Computed properties of Cs2PdCdBr6 (I4/mmm)

This crystal was built from Cs2PdHgBr6 (I4/mmm; itself a constructed crystal) by replacing Hg by Cd.

VASP relaxed the cell in HSE06, with PBE PAW potentials (Br, Pd, Cd, Cs_sv), a 450 eV cutoff, Gaussian smearing of 0.02 eV, 25% exact exchange screened at 0.2 1/Å, and energies, forces and stresses corrected to twice the k-points along each axis by r2SCAN's change. A copy was also relaxed with r2SCAN (VASP) and the machine-learned potential PET-MAD-S 1.6.

Computing times, on virtual CPUs of a shared Intel Xeon server
Method | k-points | One run
HSE06 (VASP) | 2×2×2 | 5.2 min on 6 CPUs
r2SCAN (VASP) | 4×4×4 | 4.3 min on 6 CPUs
TASK (VASP) | 4×4×4 | 4 min on 1 CPU
LAK (VASP) | 4×4×4 | 3.8 min on 2 CPUs
DD-r2SCANH (VASP) | 2×2×2 | 4.1 min on 4 CPUs
PET-MAD-S 1.6 | n/a | under 1 s on 1 CPU
One run is the wall time to compute the 10-atom cell from scratch, at fixed geometry with those k-points, plus any analysis of its bands, orbitals and charges, which differs between methods. One run of DD-r2SCANH (VASP) leaves out the run for its permittivity. Semilocal runs correct the energies, forces and stresses of HSE06 (VASP) for a coarse k-mesh, and a single run's time leaves them out.

The formation energy's elemental references include the Br2 molecule. Optical values are for the mean permittivity over polarisations, from direct transitions, broadened by 0.1 eV or more, and lack excitons, local fields and phonons. They have a k-mesh of their own (6×6×6), which can leave them a few per cent off. For HSE06 they come from its own bands, often on a coarser mesh. The onset of absorption is not the band gap. In tests on known crystals, it was typically 23% too low in PBEsol and 8% too low in r2SCAN, but 9% too high with the hybrid HSE06. The HSE06 k-mesh is coarse, which can put its gap about 0.05 eV off.

Property | Method and value
Band gap (eV) | HSE06 gives 2.19, r2SCAN gives 0.76
Formation energy (eV/atom) | HSE06 gives −1.276, r2SCAN gives −1.379, PET-MAD-S 1.6 gives −1.384
Volume per atom (Å³) | HSE06 gives 35.57, r2SCAN gives 33.88, PET-MAD-S 1.6 gives 33.27
Onset of strong absorption (10 per μm), in eV | HSE06 gives 2.65, r2SCAN gives 1.18

In HSE06 the gap is indirect; the valence edge is mainly Pd d and Br p. Local-orbital PBEsol in the program SIESTA disagrees on the band gap, giving 0.17 eV.

At 0 K, PBEsol in the program VASP finds a vibration that is very soft or unstable.

The crystal is tetragonal (I4/mmm). Its primitive cell in POSCAR format:
Cs2PdCdBr6
1.0
-3.8781 5.9128 -3.8781
3.8781 5.9128 3.8781
3.8781 -5.9128 -3.8781
Br Pd Cs Cd
6 1 2 1
Direct
0.2124 0.2124 0
0.7876 0.7876 0
0.2762 0.2762 0.5524
0.7238 0.7238 0.4476
0.2762 0.7238 0
0.7238 0.2762 0
0.5 0.5 0
0.75 0.25 0.5
0.25 0.75 0.5
0 0 0